Relaxed surfaces of SrCaSn2 (Pmma)

Miller indices refer to the conventional cell with roughly a = 4.4 Å, b = 4.9 Å, c = 11.8 Å. A slab's termination, or an adsorbate's site, needn't be the most stable one. Unless it was free, the lattice is the bulk crystal's, which may come from another functional.

A (001) slab (2 Ca, 4 Sn and 2 Sr atoms), relaxed in r2SCAN with the first 4 atoms held:
8
Lattice="4.4542 0 0 0 4.961 0 0 0 24.4984" pbc="T T F"
Sr 1.114 0 6.492
Sn 3.341 2.481 7.093
Sn 1.114 2.481 9.044
Sr 3.341 0 9.707
Ca 1.114 2.481 12.427
Sn 3.341 0 13.065
Sn 1.114 0 15.041
Ca 3.341 2.481 15.348

A (001) slab with H added as an adsorbate (4 Ca, 1 H, 8 Sn and 4 Sr atoms), relaxed in r2SCAN with the first 8 atoms held:
17
Lattice="4.4542 4.961 0 -4.4542 4.961 0 0 0 24.4984" pbc="T T F"
Sr -3.341 4.961 6.492
Sr 1.114 4.961 6.492
Sn -1.114 2.481 7.093
Sn -1.114 7.442 7.093
Sn 1.114 2.481 9.044
Sn 1.114 7.442 9.044
Sr -1.114 4.961 9.707
Sr 3.341 4.961 9.707
Ca 1.114 2.481 12.363
Ca 1.114 7.442 12.464
Sn -1.114 4.961 13.083
Sn 3.341 4.961 13.083
H 1.114 2.481 14.478
Sn -3.341 4.698 15.039
Sn 1.114 5.224 15.039
Ca -0.85 2.481 15.315
Ca -1.377 7.442 15.315

A (001) slab with H added as an adsorbate (4 Ca, 1 H, 8 Sn and 4 Sr atoms), relaxed in r2SCAN with the first 8 atoms held:
17
Lattice="4.4542 4.961 0 -4.4542 4.961 0 0 0 24.4984" pbc="T T F"
Ca -1.114 2.481 6.656
Ca -1.114 7.442 6.656
Sn -3.341 4.961 6.975
Sn 1.114 4.961 6.975
Sn -1.114 4.961 8.958
Sn 3.341 4.961 8.958
Ca 1.114 2.481 9.549
Ca 1.114 7.442 9.549
Sr -1.113 4.939 12.334
Sr 3.34 4.939 12.334
Sn 1.114 7.42 12.76
Sn 1.114 2.457 13.024
Sn -1.311 2.454 14.826
Sn -0.916 7.415 14.826
Sr -3.341 5.226 15.75
Sr 1.114 4.639 15.755
H 1.114 2.451 16.798

A (001) slab (4 Ca, 8 Sn and 4 Sr atoms), relaxed in r2SCAN with the first 8 atoms held:
16
Lattice="4.4542 4.961 0 -4.4542 4.961 0 0 0 24.4984" pbc="T T F"
Ca -1.114 2.481 6.656
Ca -1.114 7.442 6.656
Sn -3.341 4.961 6.975
Sn 1.114 4.961 6.975
Sn -1.114 4.961 8.958
Sn 3.341 4.961 8.958
Ca 1.114 2.481 9.549
Ca 1.114 7.442 9.549
Sr -1.114 4.961 12.294
Sr 3.341 4.961 12.294
Sn 1.114 2.481 12.966
Sn 1.114 7.442 12.968
Sn -1.113 2.481 14.919
Sn -1.114 7.442 14.919
Sr -3.341 4.961 15.518
Sr 1.114 4.961 15.518

A (001) slab with CO added as an adsorbate (1 C, 4 Ca, 1 O, 8 Sn and 4 Sr atoms), relaxed in r2SCAN with the first 8 atoms held:
18
Lattice="4.4542 4.961 0 -4.4542 4.961 0 0 0 24.4984" pbc="T T F"
Ca -1.114 2.481 6.656
Ca -1.114 7.442 6.656
Sn -3.341 4.961 6.975
Sn 1.114 4.961 6.975
Sn -1.114 4.961 8.958
Sn 3.341 4.961 8.958
Ca 1.114 2.481 9.549
Ca 1.114 7.442 9.549
Sr -1.125 4.961 12.292
Sr 3.328 4.96 12.305
Sn 1.101 2.479 12.952
Sn 1.102 7.441 12.952
Sn -1.133 2.486 14.872
Sn -1.135 7.436 14.872
Sr 1.102 4.961 15.55
Sr -3.344 4.96 15.582
C 3.156 4.949 17.168
O 4.153 4.948 17.785

A (001) slab with CO added as an adsorbate (1 C, 4 Ca, 1 O, 8 Sn and 4 Sr atoms), relaxed in r2SCAN with the first 8 atoms held:
18
Lattice="4.4542 4.961 0 -4.4542 4.961 0 0 0 24.4984" pbc="T T F"
Sr -3.341 4.961 6.492
Sr 1.114 4.961 6.492
Sn -1.114 2.481 7.093
Sn -1.114 7.442 7.093
Sn 1.114 2.481 9.044
Sn 1.114 7.442 9.044
Sr -1.114 4.961 9.707
Sr 3.341 4.961 9.707
Ca 1.113 7.442 12.442
Ca 1.113 2.481 12.46
Sn -1.117 4.961 13.05
Sn 3.337 4.961 13.05
Sn -3.356 4.925 14.984
Sn 1.098 4.997 14.984
Ca -1.047 2.481 15.447
Ca -1.145 7.442 15.473
C 0.942 2.481 16.878
O 1.963 2.481 17.478
